Relaxed point defects in Th2Se5 (Pbcn)

Each is one defect in a periodic cell, named by the atoms that it adds and removes. Nearby atoms may have rearranged, and its site needn't be the most stable one. Unless it was free, the lattice is the bulk crystal's, which may come from another functional.

Ta in place of one Th atom (Se40TaTh15, charge -1, atomic moments summing to 1.4 μB), relaxed in r2SCAN:
56
Lattice="-8.0277 0 -8.0397 -8.0277 0 8.0397 -8.0277 10.7237 0" pbc="T T T"
Se -8.999 1.061 -6.866
Se -7.183 1.059 -5.046
Se -9.016 4.234 -5.036
Se -13.038 6.478 -5.043
Th -14.083 3.773 -4.076
Th -10.015 1.531 -4.025
Th -10.043 7.027 -4.006
Th -14.095 9.146 -4.036
Se -10.972 4.277 -3.084
Se -13.027 1.149 -2.97
Se -5.047 1.105 -3.042
Se -15.114 6.472 -2.98
Se -17.093 9.555 -2.932
Se -8.018 2.671 -1.998
Se -12.057 8.054 -1.992
Se -15.907 2.636 -1.937
Se -12.816 4.4 -1.226
Se -4.907 4.213 -1.107
Se -11.046 1.148 -0.994
Se -2.976 1.099 -0.964
Se -17.064 6.451 -0.973
Se -9.01 6.478 -1.005
Se -15.105 9.575 -1.03
Ta -13.543 2.106 -0.475
Th -5.94 1.562 -0.069
Th -14.083 6.93 0.03
Th -6.042 6.921 0.011
Th -18.155 9.111 0.038
Th -17.946 3.707 0.057
Th -9.964 3.789 0.051
Th -10.028 9.142 0.053
Se -14.97 4.109 0.929
Se -21.173 9.634 0.928
Se -7.018 4.202 1.008
Se -8.997 1.087 1.067
Se -19.114 6.442 1.076
Se -11.085 6.472 1.089
Se -13.027 9.582 1.054
Se -12.104 2.641 1.874
Se -4.018 2.658 2.012
Se -8.065 7.996 2.048
Se -16.075 8.057 2.034
Se -19.203 9.58 2.922
Se -7.088 1.077 2.979
Se -9.053 4.153 3.042
Se -13.07 6.455 3.028
Se -11.111 9.549 3.058
Th -14.093 3.707 3.918
Th -10.04 1.449 4.04
Th -10.054 6.899 4.047
Th -14.081 9.122 4.107
Se -11.045 4.161 5.034
Se -15.102 6.445 5.065
Se -16.964 9.584 5.164
Se -12.055 7.975 6.048
Se -14.988 9.625 7.124

Ta in place of one Th atom (Se40TaTh15, charge -3, atomic moments summing to 1.4 μB), loosely relaxed in r2SCAN:
56
Lattice="-8.0277 0 -8.0397 -8.0277 0 8.0397 -8.0277 10.7237 0" pbc="T T T"
Se -9 1.037 -6.884
Se -12.028 2.689 -6.04
Se -8.872 4.469 -5.17
Se -7.161 1.035 -5.05
Se -13.044 6.488 -5.021
Th -9.967 1.609 -4.077
Th -10.088 6.899 -3.972
Th -14.097 9.151 -4.009
Th -13.945 3.806 -3.933
Se -10.976 4.07 -3.1
Se -13.023 1.103 -2.987
Se -5.044 1.127 -3.045
Se -15.15 6.501 -2.977
Se -17.1 9.573 -2.937
Se -15.901 2.647 -1.959
Se -8.013 2.698 -2.027
Se -12.086 8.089 -1.97
Se -4.913 4.233 -1.116
Se -12.901 4.607 -1.11
Se -11.046 1.095 -1.025
Se -2.982 1.126 -0.975
Se -9.042 6.496 -1.006
Se -15.121 9.598 -1.019
Se -17.075 6.465 -0.946
Ta -13.491 2.184 -0.547
Th -5.947 1.621 -0.07
Th -10.107 3.816 -0.083
Th -6.045 6.9 0.001
Th -10.06 9.159 0.044
Th -17.863 3.72 0.117
Th -14.154 6.906 0.085
Th -18.172 9.13 0.066
Se -14.958 3.834 0.906
Se -21.165 9.615 0.939
Se -9.003 1.129 1.047
Se -7.047 4.218 1.026
Se -19.139 6.451 1.071
Se -11.089 6.515 1.115
Se -13.053 9.606 1.058
Se -12.091 2.636 1.852
Se -8.063 8.015 2.038
Se -16.118 8.115 2.067
Se -7.075 1.124 2.988
Se -9.035 4.173 3.01
Se -13.101 6.474 3.019
Se -19.198 9.568 2.951
Se -11.116 9.571 3.062
Th -14.146 3.724 3.83
Th -10.015 1.487 4.01
Th -10.049 6.907 4.026
Th -14.115 9.14 4.106
Se -11.019 4.17 4.984
Se -15.106 6.462 5.078
Se -17.002 9.573 5.154
Se -12.059 7.981 6.041
Se -15.01 9.606 7.109

Ta in place of one Th atom (Se40TaTh15, charge -2, atomic moments summing to 2.1 μB), loosely relaxed in r2SCAN:
56
Lattice="-8.0277 0 -8.0397 -8.0277 0 8.0397 -8.0277 10.7237 0" pbc="T T T"
Se -8.998 1.05 -6.874
Se -8.935 4.305 -5.113
Se -7.174 1.051 -5.047
Se -13.039 6.483 -5.037
Th -9.995 1.594 -4.046
Th -14.021 3.79 -4.002
Th -10.056 6.942 -3.994
Th -14.089 9.151 -4.026
Se -10.986 4.195 -3.07
Se -13.032 1.129 -2.984
Se -5.042 1.113 -3.037
Se -15.128 6.491 -2.981
Se -17.095 9.568 -2.939
Se -8.015 2.685 -2.004
Se -12.063 8.054 -1.985
Se -15.912 2.625 -1.946
Se -4.911 4.215 -1.105
Se -12.893 4.477 -1.14
Se -11.048 1.117 -1.013
Se -2.979 1.104 -0.963
Se -17.065 6.455 -0.964
Se -9.019 6.476 -0.999
Se -15.112 9.582 -1.027
Ta -13.527 2.107 -0.499
Th -5.947 1.584 -0.061
Th -10.038 3.792 -0.006
Th -6.042 6.908 0.007
Th -18.157 9.119 0.047
Th -10.037 9.145 0.046
Th -17.915 3.708 0.076
Th -14.105 6.909 0.051
Se -14.956 3.997 0.92
Se -21.165 9.624 0.936
Se -7.037 4.204 1.026
Se -8.992 1.101 1.063
Se -19.121 6.443 1.072
Se -11.077 6.486 1.102
Se -13.033 9.591 1.057
Se -12.093 2.622 1.874
Se -4.012 2.676 2.008
Se -8.061 8.006 2.044
Se -16.088 8.067 2.046
Se -19.191 9.563 2.934
Se -7.073 1.094 2.987
Se -9.043 4.156 3.03
Se -13.073 6.457 3.025
Se -11.107 9.564 3.063
Th -14.106 3.709 3.889
Th -10.026 1.456 4.03
Th -10.051 6.902 4.041
Th -14.091 9.12 4.103
Se -11.027 4.157 5.012
Se -15.1 6.444 5.071
Se -16.978 9.567 5.155
Se -12.055 7.976 6.046
Se -14.995 9.617 7.116

Ta in place of one Th atom (Se40TaTh15, atomic moments summing to 0.7 μB), relaxed in r2SCAN:
56
Lattice="-8.0277 0 -8.0397 -8.0277 0 8.0397 -8.0277 10.7237 0" pbc="T T T"
Se -9.001 1.06 -6.859
Se -13.03 6.485 -5.053
Se -7.188 1.056 -5.045
Se -9.024 4.238 -5.025
Th -14.094 3.791 -4.142
Th -10.011 1.519 -4.029
Th -10.051 7.047 -4.003
Th -14.102 9.138 -4.023
Se -5.039 1.106 -3.056
Se -10.95 4.27 -3.1
Se -13.037 1.192 -2.968
Se -15.113 6.449 -2.96
Se -17.101 9.553 -2.924
Se -8.012 2.655 -1.996
Se -12.063 8.044 -1.987
Se -15.852 2.612 -1.891
Se -12.815 4.39 -1.234
Se -4.89 4.21 -1.123
Se -2.961 1.103 -0.968
Se -11.055 1.192 -0.987
Se -17.077 6.443 -0.96
Se -8.999 6.486 -1.011
Se -15.11 9.575 -1.029
Ta -13.539 2.149 -0.487
Th -5.918 1.545 -0.091
Th -14.097 6.938 0.042
Th -6.037 6.94 0.007
Th -18.155 9.112 0.037
Th -17.957 3.706 0.07
Th -9.895 3.802 0.062
Th -10.04 9.135 0.058
Se -14.994 4.096 0.949
Se -21.173 9.668 0.918
Se -6.99 4.195 0.981
Se -8.993 1.085 1.084
Se -19.113 6.446 1.071
Se -11.1 6.449 1.082
Se -13.028 9.579 1.058
Se -12.152 2.624 1.814
Se -4.019 2.646 2.007
Se -16.08 8.065 2.038
Se -8.068 7.991 2.052
Se -19.211 9.594 2.917
Se -7.101 1.077 2.98
Se -13.08 6.445 3.037
Se -9.061 4.129 3.051
Se -11.12 9.547 3.065
Th -14.107 3.706 3.93
Th -10.041 1.42 4.045
Th -10.06 6.885 4.054
Th -14.08 9.119 4.105
Se -11.049 4.132 5.041
Se -15.099 6.449 5.067
Se -16.96 9.594 5.172
Se -12.057 7.984 6.049
Se -14.979 9.655 7.125

Ta in place of one Th atom (Se40TaTh15, charge +2, atomic moments summing to 0.7 μB), loosely relaxed in r2SCAN:
56
Lattice="-8.0277 0 -8.0397 -8.0277 0 8.0397 -8.0277 10.7237 0" pbc="T T T"
Se -9.066 1.071 -6.857
Se -12.045 2.695 -6.034
Se -16.061 8.059 -6.03
Se -8.963 4.277 -5.097
Se -13.022 6.524 -5.085
Se -7.209 1.079 -5.005
Th -14.095 3.822 -4.094
Th -10.034 1.617 -4.02
Th -10.044 7.003 -4.014
Th -14.108 9.123 -3.977
Se -4.993 1.112 -2.986
Se -13.043 1.186 -2.989
Se -11.094 4.267 -2.953
Se -15.102 6.469 -2.965
Se -17.079 9.595 -2.934
Se -8.02 2.692 -2.008
Se -20.089 8.045 -1.988
Se -12.063 8.021 -1.997
Se -15.9 2.553 -1.925
Se -12.949 4.138 -1.114
Se -4.92 4.242 -1.11
Se -3.046 1.107 -1.025
Se -11.047 1.175 -0.993
Se -17.059 6.451 -0.966
Se -8.969 6.526 -1.023
Se -15.088 9.576 -1.02
Ta -13.629 1.628 -0.401
Th -5.99 1.604 -0.03
Th -17.975 3.754 0.038
Th -9.958 3.825 0.039
Th -14.077 6.901 0.012
Th -6.022 6.979 -0.007
Th -18.077 9.135 0.022
Th -10.099 9.117 0.053
Se -14.93 3.896 0.866
Se -21.136 9.905 0.92
Se -7.023 4.262 0.995
Se -19.118 6.496 1.049
Se -13.04 9.58 1.028
Se -8.968 1.122 1.065
Se -11.099 6.462 1.057
Se -12.136 2.559 1.839
Se -16.065 8.047 2.022
Se -7.087 1.11 2.944
Se -19.184 9.619 2.928
Se -9.059 4.182 3.026
Se -13.077 6.449 3.012
Se -11.119 9.588 3.035
Th -14.091 3.755 3.93
Th -10.001 1.47 4.009
Th -10.053 6.931 4.042
Th -14.068 9.138 4.029
Se -11.048 4.169 5.025
Se -15.082 6.488 5.075
Se -16.965 9.634 5.151
Se -14.954 9.908 7.101

W in place of one Th atom (Se40Th15W, charge +2), loosely relaxed in r2SCAN:
56
Lattice="-8.0277 0 -8.0397 -8.0277 0 8.0397 -8.0277 10.7237 0" pbc="T T T"
Se -9.037 1.202 -7.025
Se -12.031 2.689 -6.039
Se -8.968 4.261 -5.102
Se -13.004 6.477 -5.059
Se -7.032 1.21 -5.027
Th -10.074 1.614 -3.967
Th -10.041 7.026 -4.035
Th -14.037 9.132 -4.033
Th -13.994 3.672 -3.928
Se -16.966 9.58 -3.069
Se -12.882 1.052 -3
Se -14.983 6.427 -3.017
Se -4.936 1.099 -2.931
Se -11.153 4.285 -2.903
Se -8.003 2.7 -2.026
Se -20.098 8.084 -1.98
Se -12.023 8.065 -2.031
Se -15.982 2.545 -1.792
Se -10.993 1.047 -1.146
Se -3.076 1.093 -1.071
Se -16.999 6.452 -1.069
Se -15.05 9.563 -1.058
Se -5.005 4.229 -1.008
Se -8.988 6.472 -1.048
Se -13.201 3.774 -0.85
Th -17.972 9.146 -0.077
Th -10.119 3.69 -0.045
Th -18.157 3.84 -0.04
Th -14.027 6.91 -0.029
Th -6.039 6.881 -0.005
Th -10.034 9.116 -0.018
Th -6.088 1.596 0.074
W -14.528 1.607 0.456
Se -21.279 10.058 0.942
Se -9.02 1.108 0.968
Se -11.047 6.43 0.951
Se -19.145 6.546 1.026
Se -13.001 9.572 1.001
Se -15.155 4.114 1.112
Se -7.14 4.243 1.128
Se -12.254 2.541 1.926
Se -16.028 8.001 1.983
Se -7.988 8.025 1.971
Se -19.176 9.621 2.839
Se -10.996 9.58 2.924
Se -7.006 1.101 3.018
Se -9.044 4.14 3.021
Se -12.991 6.462 2.967
Th -13.979 9.164 3.942
Th -10.014 1.409 4.004
Th -10.029 6.92 4.009
Th -13.98 3.832 4.121
Se -10.993 4.157 4.976
Se -15.066 6.542 5.089
Se -16.902 9.621 5.122
Se -15.046 10.008 7.191

W in place of one Th atom (Se40Th15W, atomic moments summing to 1.8 μB), loosely relaxed in r2SCAN:
56
Lattice="-8.0277 0 -8.0397 -8.0277 0 8.0397 -8.0277 10.7237 0" pbc="T T T"
Se -8.983 1.051 -6.875
Se -7.176 1.049 -5.065
Se -9.014 4.237 -5.038
Se -13.031 6.485 -5.049
Th -14.095 3.804 -4.138
Th -9.998 1.519 -4.043
Th -10.039 7.052 -4.004
Th -14.108 9.132 -4.031
Se -5.038 1.091 -3.065
Se -10.916 4.273 -3.138
Se -15.132 6.462 -2.96
Se -13.06 1.216 -2.928
Se -17.121 9.566 -2.907
Se -8.014 2.642 -1.995
Se -12.062 8.044 -1.986
Se -15.829 2.663 -1.889
Se -12.763 4.419 -1.279
Se -4.882 4.208 -1.135
Se -2.954 1.086 -0.972
Se -11.103 1.211 -0.969
Se -9.007 6.484 -1.005
Se -15.113 9.577 -1.033
Se -17.082 6.444 -0.95
W -13.529 2.222 -0.504
Th -5.914 1.542 -0.096
Th -14.092 6.943 0.038
Th -6.044 6.916 0.015
Th -18.176 9.112 0.048
Th -17.962 3.694 0.064
Th -9.906 3.812 0.06
Th -10.034 9.128 0.067
Se -14.961 4.057 0.918
Se -21.179 9.635 0.919
Se -7 4.183 0.988
Se -9.013 1.091 1.089
Se -19.108 6.436 1.076
Se -11.102 6.462 1.104
Se -13.025 9.582 1.062
Se -12.155 2.667 1.789
Se -4.021 2.63 2.007
Se -16.078 8.068 2.039
Se -8.076 7.989 2.06
Se -19.22 9.575 2.921
Se -7.104 1.077 2.998
Se -13.087 6.445 3.041
Se -9.067 4.128 3.055
Se -11.135 9.558 3.089
Th -14.103 3.694 3.928
Th -10.04 1.397 4.043
Th -10.06 6.897 4.057
Th -14.089 9.115 4.127
Se -11.034 4.133 5.025
Se -15.101 6.436 5.064
Se -16.956 9.583 5.186
Se -12.062 7.969 6.055
Se -14.972 9.63 7.137

W in place of one Th atom (Se40Th15W, charge -2), loosely relaxed in r2SCAN:
56
Lattice="-8.0277 0 -8.0397 -8.0277 0 8.0397 -8.0277 10.7237 0" pbc="T T T"
Se -8.996 1.061 -6.842
Se -12.047 2.667 -6.009
Se -8.991 4.259 -5.059
Se -7.191 1.064 -5.028
Se -13.052 6.485 -5.032
Th -10.03 1.585 -4.007
Th -14.053 3.777 -3.992
Th -10.041 7.017 -4.003
Th -14.103 9.152 -4.03
Se -10.994 4.333 -3.072
Se -5.061 1.124 -3.05
Se -15.148 6.492 -2.968
Se -13.037 1.116 -2.907
Se -17.115 9.582 -2.916
Se -8.042 2.69 -1.994
Se -12.071 8.062 -1.984
Se -15.853 2.644 -1.89
Se -12.792 4.46 -1.239
Se -4.914 4.222 -1.1
Se -11.114 1.123 -0.993
Se -2.977 1.114 -0.97
Se -9.035 6.473 -0.979
Se -15.11 9.579 -1.024
Se -17.078 6.462 -0.947
W -13.437 2.284 -0.576
Th -5.96 1.594 -0.053
Th -10.06 3.776 0.021
Th -14.095 6.933 0.037
Th -6.062 6.893 0.026
Th -17.915 3.703 0.085
Th -18.177 9.13 0.055
Th -10.036 9.159 0.058
Se -14.936 4.06 0.899
Se -21.187 9.606 0.932
Se -7.062 4.201 1.048
Se -9.028 1.104 1.056
Se -19.12 6.442 1.087
Se -11.087 6.495 1.107
Se -13.036 9.599 1.055
Se -12.147 2.642 1.831
Se -16.08 8.071 2.039
Se -8.083 8.008 2.064
Se -19.217 9.574 2.931
Se -7.065 1.094 3.02
Se -9.06 4.151 3.043
Se -13.084 6.467 3.027
Se -11.135 9.575 3.078
Th -14.115 3.719 3.892
Th -10.022 1.439 4.02
Th -10.072 6.913 4.053
Th -14.106 9.128 4.132
Se -11.022 4.139 4.997
Se -15.123 6.439 5.081
Se -16.974 9.585 5.176
Se -12.07 7.963 6.06
Se -14.998 9.607 7.149

W in place of one Th atom (Se40Th15W, charge -4), loosely relaxed in r2SCAN:
56
Lattice="-8.0277 0 -8.0397 -8.0277 0 8.0397 -8.0277 10.7237 0" pbc="T T T"
Se -8.993 1.131 -6.886
Se -12.015 2.792 -6.045
Se -7.138 1.118 -5.067
Se -8.966 4.299 -5.041
Se -13.049 6.442 -5.025
Th -14.033 9.17 -4.091
Th -9.992 1.653 -4.035
Th -10.053 6.959 -3.958
Th -14.032 3.646 -3.826
Se -12.885 0.934 -3.433
Se -5.073 1.133 -3.012
Se -15.037 6.497 -3.021
Se -17.042 9.579 -2.984
Se -11.12 4.293 -2.866
Se -8.048 2.663 -1.988
Se -12.067 8.064 -1.989
W -13.886 1.64 -1.389
Se -11.215 1.122 -1.053
Se -5.023 4.259 -1.049
Se -17.053 6.525 -1.006
Se -9.045 6.513 -0.969
Se -15.117 9.592 -1.04
Se -3.04 1.148 -0.936
Se -13.147 3.979 -0.913
Th -5.973 1.583 -0.022
Th -10.089 3.677 0.047
Th -14.113 6.886 -0.004
Th -6.023 6.998 0.006
Th -10.085 9.215 0.049
Th -17.972 3.806 0.072
Th -18.19 9.181 0.063
Se -7.063 4.241 0.957
Se -15.036 4.277 1.014
Se -11.062 6.462 0.999
Se -21.091 9.531 1.018
Se -13.018 9.559 1.022
Se -9.034 1.086 1.123
Se -19.152 6.47 1.099
Se -16.09 8.042 2.022
Se -8.03 8.06 1.979
Se -12.005 2.7 2.1
Se -6.966 1.08 2.852
Se -8.943 4.214 2.997
Se -13.001 6.472 2.992
Se -11.001 9.511 2.992
Se -19.122 9.562 3.017
Th -14.057 3.77 3.927
Th -10.092 1.554 4.036
Th -10.011 6.888 4.043
Th -14.134 9.093 4.066
Se -11.032 4.241 5.123
Se -15.121 6.463 5.121
Se -16.976 9.623 5.17
Se -12.04 7.992 6.024
Se -8.111 2.667 6.052
Se -14.803 10.005 6.98

W in place of one Th atom (Se40Th15W, charge -3, atomic moments summing to 2.5 μB), loosely relaxed in r2SCAN:
56
Lattice="-8.0277 0 -8.0397 -8.0277 0 8.0397 -8.0277 10.7237 0" pbc="T T T"
Se -8.994 1.13 -6.883
Se -12.013 2.776 -6.062
Se -7.132 1.118 -5.056
Se -8.949 4.313 -5.06
Se -13.038 6.458 -5.026
Th -9.98 1.623 -4.02
Th -10.052 6.949 -3.954
Th -14.066 9.171 -4.048
Th -14.023 3.663 -3.924
Se -12.839 0.987 -3.443
Se -5.071 1.126 -3.001
Se -15.037 6.484 -3.004
Se -17.039 9.568 -2.977
Se -11.119 4.255 -2.908
Se -8.047 2.684 -1.991
Se -12.064 8.065 -1.982
W -13.839 1.62 -1.297
Se -11.238 1.118 -1.039
Se -5.017 4.249 -1.041
Se -17.039 6.509 -1.004
Se -9.039 6.511 -0.979
Se -15.113 9.582 -1.026
Se -3.04 1.138 -0.945
Se -13.153 4.047 -0.907
Th -6.012 1.58 0.004
Th -10.102 3.684 0.029
Th -14.1 6.908 0.02
Th -6.012 6.983 0.007
Th -18.159 9.185 0.027
Th -17.996 3.782 0.051
Th -10.066 9.213 0.051
Se -9.066 1.105 1.017
Se -15.048 4.24 1.037
Se -7.054 4.253 0.98
Se -11.063 6.467 0.999
Se -21.068 9.607 1.032
Se -13.02 9.577 1.047
Se -19.135 6.482 1.083
Se -16.092 8.04 2.026
Se -8.02 8.045 1.991
Se -12.016 2.717 2.096
Se -7.115 1.095 2.924
Se -8.949 4.228 3
Se -13.004 6.476 2.997
Se -19.154 9.547 2.986
Se -10.989 9.513 2.991
Th -10.078 1.557 3.978
Th -14.048 3.766 3.956
Th -10.014 6.882 4.042
Th -14.114 9.127 4.037
Se -11.024 4.231 5.126
Se -15.108 6.485 5.116
Se -16.986 9.627 5.129
Se -8.055 2.636 6.03
Se -12.04 8.003 6.023
Se -14.86 9.873 7.058

W in place of one Th atom (Se40Th15W, charge -1, atomic moments summing to 0.9 μB), loosely relaxed in r2SCAN:
56
Lattice="-8.0277 0 -8.0397 -8.0277 0 8.0397 -8.0277 10.7237 0" pbc="T T T"
Se -8.987 1.058 -6.85
Se -7.199 1.058 -5.06
Se -13.039 6.478 -5.051
Se -9.009 4.255 -5.039
Th -14.074 3.777 -4.097
Th -10.023 1.577 -4.017
Th -10.04 7.018 -4.011
Th -14.095 9.141 -4.033
Se -5.042 1.111 -3.075
Se -10.995 4.298 -3.06
Se -15.121 6.468 -2.973
Se -13.034 1.153 -2.927
Se -17.112 9.58 -2.926
Se -8.016 2.662 -2.003
Se -12.059 8.045 -1.989
Se -15.829 2.652 -1.891
Se -12.795 4.43 -1.242
Se -4.873 4.215 -1.139
Se -2.941 1.111 -0.969
Se -11.094 1.164 -0.993
Se -17.072 6.458 -0.966
Se -9.002 6.48 -1.008
Se -15.104 9.593 -1.041
W -13.475 2.263 -0.553
Th -5.907 1.564 -0.101
Th -9.935 3.79 0.044
Th -6.038 6.898 0.008
Th -14.098 6.951 0.041
Th -18.165 9.117 0.043
Th -17.91 3.715 0.087
Th -10.031 9.139 0.054
Se -14.944 4.065 0.902
Se -21.182 9.617 0.918
Se -7.009 4.177 1.003
Se -9.014 1.081 1.062
Se -19.11 6.441 1.07
Se -11.089 6.469 1.093
Se -13.015 9.595 1.054
Se -12.146 2.66 1.792
Se -4.012 2.652 2.011
Se -16.076 8.075 2.033
Se -8.069 7.994 2.052
Se -19.212 9.577 2.917
Se -7.077 1.077 2.996
Se -13.078 6.46 3.032
Se -9.065 4.138 3.053
Se -11.118 9.577 3.078
Th -14.119 3.712 3.883
Th -10.03 1.415 4.032
Th -10.055 6.904 4.047
Th -14.089 9.127 4.116
Se -11.024 4.138 5.014
Se -15.096 6.445 5.06
Se -16.959 9.578 5.176
Se -12.056 7.975 6.048
Se -14.971 9.613 7.14

W in place of one Th atom (Se40Th15W, charge +1, atomic moments summing to 0.9 μB), loosely relaxed in r2SCAN:
56
Lattice="-8.0277 0 -8.0397 -8.0277 0 8.0397 -8.0277 10.7237 0" pbc="T T T"
Se -8.969 1.049 -6.865
Se -7.178 1.042 -5.074
Se -9.016 4.228 -5.03
Se -13.026 6.473 -5.046
Th -14.121 3.802 -4.208
Th -9.996 1.495 -4.045
Th -10.044 7.079 -4.003
Th -14.116 9.114 -4.029
Se -10.856 4.281 -3.189
Se -5.03 1.087 -3.094
Se -13.057 1.282 -2.918
Se -15.13 6.425 -2.937
Se -17.137 9.562 -2.902
Se -8.005 2.617 -1.997
Se -12.068 8.047 -1.981
Se -15.757 2.645 -1.81
Se -12.728 4.536 -1.335
Se -4.861 4.188 -1.158
Se -2.925 1.083 -0.976
Se -11.114 1.278 -0.972
Se -9.008 6.476 -1.012
Se -15.129 9.585 -1.038
Se -17.101 6.434 -0.938
W -13.48 2.434 -0.555
Th -5.88 1.513 -0.129
Th -6.043 6.905 0.016
Th -18.194 9.102 0.047
Th -17.973 3.695 0.082
Th -9.834 3.812 0.083
Th -14.114 6.979 0.06
Th -10.036 9.112 0.077
Se -14.988 4.116 0.94
Se -21.189 9.619 0.91
Se -6.971 4.152 0.959
Se -9.027 1.073 1.112
Se -19.112 6.43 1.081
Se -11.127 6.423 1.099
Se -13.018 9.588 1.077
Se -12.232 2.657 1.714
Se -4.019 2.606 2.001
Se -16.086 8.085 2.047
Se -8.087 7.961 2.071
Se -19.238 9.579 2.914
Se -7.131 1.064 3.001
Se -9.085 4.092 3.073
Se -13.098 6.434 3.061
Se -11.139 9.552 3.104
Th -14.117 3.696 3.943
Th -10.05 1.351 4.058
Th -10.072 6.876 4.07
Th -14.091 9.11 4.143
Se -11.042 4.104 5.033
Se -15.106 6.432 5.068
Se -16.95 9.581 5.207
Se -12.067 7.965 6.059
Se -14.961 9.616 7.149

W in place of one Th atom (Se40Th15W, charge +3, atomic moments summing to 0.7 μB), relaxed in r2SCAN:
56
Lattice="-8.0277 0 -8.0397 -8.0277 0 8.0397 -8.0277 10.7237 0" pbc="T T T"
Se -9.042 1.21 -7.027
Se -16.006 8.038 -6.074
Se -8.955 4.272 -5.11
Se -7.029 1.22 -5.016
Se -13.024 6.465 -5.045
Th -10.035 1.624 -4.007
Th -10.057 7.036 -4.021
Th -14.038 9.134 -4.02
Th -14.016 3.704 -3.923
Se -16.971 9.57 -3.066
Se -12.833 1.048 -3.036
Se -14.984 6.427 -3.023
Se -4.945 1.104 -2.919
Se -11.156 4.284 -2.904
Se -8.018 2.701 -2.003
Se -20.1 8.06 -1.973
Se -12.029 8.07 -2.019
Se -15.997 2.56 -1.806
Se -10.966 1.04 -1.198
Se -3.092 1.109 -1.069
Se -16.993 6.446 -1.077
Se -5.005 4.232 -1.009
Se -8.999 6.471 -1.033
Se -15.059 9.559 -1.044
Se -13.205 3.763 -0.844
Th -17.979 9.087 -0.058
Th -6.06 1.599 0.045
Th -10.124 3.721 -0.028
Th -18.16 3.849 -0.04
Th -14.02 6.907 -0.031
Th -6.05 6.859 0.009
Th -10.037 9.126 -0.014
W -14.541 1.638 0.466
Se -21.281 10.125 0.891
Se -8.988 1.08 1.041
Se -11.036 6.435 0.952
Se -19.168 6.526 1.044
Se -13.005 9.563 1.027
Se -15.169 4.128 1.125
Se -7.16 4.231 1.149
Se -12.244 2.56 1.945
Se -4.024 2.689 2.015
Se -16.031 7.981 1.989
Se -19.204 9.616 2.846
Se -10.995 9.578 2.926
Se -7.094 1.082 2.965
Se -9.072 4.144 3.045
Se -12.984 6.463 2.966
Th -10.065 1.397 4.049
Th -10.027 6.924 4.006
Th -14 9.111 3.956
Th -13.981 3.846 4.128
Se -10.994 4.158 4.988
Se -15.085 6.527 5.116
Se -16.901 9.617 5.149
Se -15.005 10.046 7.177

Mo in place of one Th atom (MoSe40Th15, charge +2), loosely relaxed in r2SCAN:
56
Lattice="-8.0277 0 -8.0397 -8.0277 0 8.0397 -8.0277 10.7237 0" pbc="T T T"
Se -9.038 1.191 -7.026
Se -12.027 2.689 -6.038
Se -8.96 4.248 -5.108
Se -13.002 6.475 -5.064
Se -7.038 1.195 -5.037
Th -10.088 1.608 -3.955
Th -10.037 7.022 -4.033
Th -14.039 9.128 -4.034
Th -14.004 3.678 -3.944
Se -16.972 9.586 -3.063
Se -12.903 1.061 -2.994
Se -14.994 6.426 -3.013
Se -4.938 1.101 -2.937
Se -11.162 4.29 -2.892
Se -8.005 2.698 -2.03
Se -20.096 8.083 -1.986
Se -12.024 8.06 -2.03
Se -15.991 2.559 -1.816
Se -11.003 1.061 -1.132
Se -3.067 1.096 -1.067
Se -17.008 6.459 -1.063
Se -8.981 6.468 -1.05
Se -15.058 9.569 -1.057
Se -5 4.228 -1.015
Se -13.172 3.83 -0.872
Th -17.985 9.153 -0.071
Th -10.103 3.696 -0.037
Th -18.149 3.837 -0.039
Th -14.031 6.92 -0.026
Th -6.035 6.89 -0.005
Th -10.034 9.112 -0.015
Th -6.082 1.596 0.066
Mo -14.512 1.589 0.444
Se -9.016 1.108 0.97
Se -11.053 6.429 0.963
Se -19.14 6.548 1.028
Se -13.004 9.576 1.004
Se -21.259 9.992 0.963
Se -15.139 4.116 1.09
Se -7.131 4.248 1.119
Se -12.235 2.552 1.936
Se -16.032 8.007 1.985
Se -7.995 8.011 1.98
Se -19.167 9.618 2.843
Se -11 9.587 2.93
Se -7.007 1.102 3.008
Se -9.047 4.151 3.02
Se -13.001 6.461 2.975
Th -13.986 9.166 3.945
Th -10.011 1.421 4.006
Th -10.035 6.924 4.013
Th -13.984 3.823 4.111
Se -11 4.163 4.982
Se -15.064 6.538 5.084
Se -16.904 9.621 5.116
Se -15.045 9.968 7.202

Mo in place of one Th atom (MoSe40Th15, atomic moments summing to 1.8 μB), loosely relaxed in r2SCAN:
56
Lattice="-8.0277 0 -8.0397 -8.0277 0 8.0397 -8.0277 10.7237 0" pbc="T T T"
Se -8.981 1.056 -6.88
Se -7.171 1.049 -5.064
Se -13.03 6.484 -5.052
Se -9.016 4.24 -5.037
Th -14.094 3.804 -4.136
Th -9.994 1.524 -4.048
Th -10.042 7.047 -4.005
Th -14.104 9.131 -4.031
Se -5.038 1.091 -3.062
Se -10.929 4.268 -3.125
Se -15.128 6.463 -2.959
Se -13.054 1.209 -2.937
Se -17.118 9.572 -2.91
Se -8.015 2.641 -1.995
Se -12.062 8.041 -1.987
Se -15.855 2.673 -1.909
Se -12.78 4.398 -1.262
Se -4.885 4.212 -1.131
Se -2.957 1.087 -0.974
Se -11.095 1.204 -0.975
Se -17.08 6.444 -0.951
Se -9.005 6.484 -1.007
Se -15.111 9.577 -1.032
Mo -13.55 2.175 -0.481
Th -5.916 1.543 -0.093
Th -14.089 6.939 0.034
Th -6.043 6.921 0.013
Th -18.172 9.113 0.047
Th -17.966 3.696 0.062
Th -9.906 3.811 0.06
Th -10.032 9.13 0.062
Se -14.969 4.064 0.925
Se -21.175 9.639 0.92
Se -6.998 4.186 0.987
Se -9.01 1.089 1.088
Se -19.108 6.437 1.072
Se -11.099 6.464 1.098
Se -13.025 9.581 1.06
Se -12.133 2.679 1.816
Se -4.021 2.631 2.008
Se -16.078 8.065 2.038
Se -8.074 7.992 2.059
Se -19.217 9.576 2.922
Se -7.102 1.079 2.997
Se -13.085 6.446 3.039
Se -9.064 4.132 3.053
Se -11.134 9.562 3.085
Th -14.101 3.697 3.933
Th -10.039 1.403 4.043
Th -10.059 6.898 4.055
Th -14.09 9.116 4.123
Se -11.037 4.134 5.03
Se -15.1 6.438 5.064
Se -16.958 9.582 5.182
Se -12.061 7.972 6.053
Se -14.973 9.634 7.133
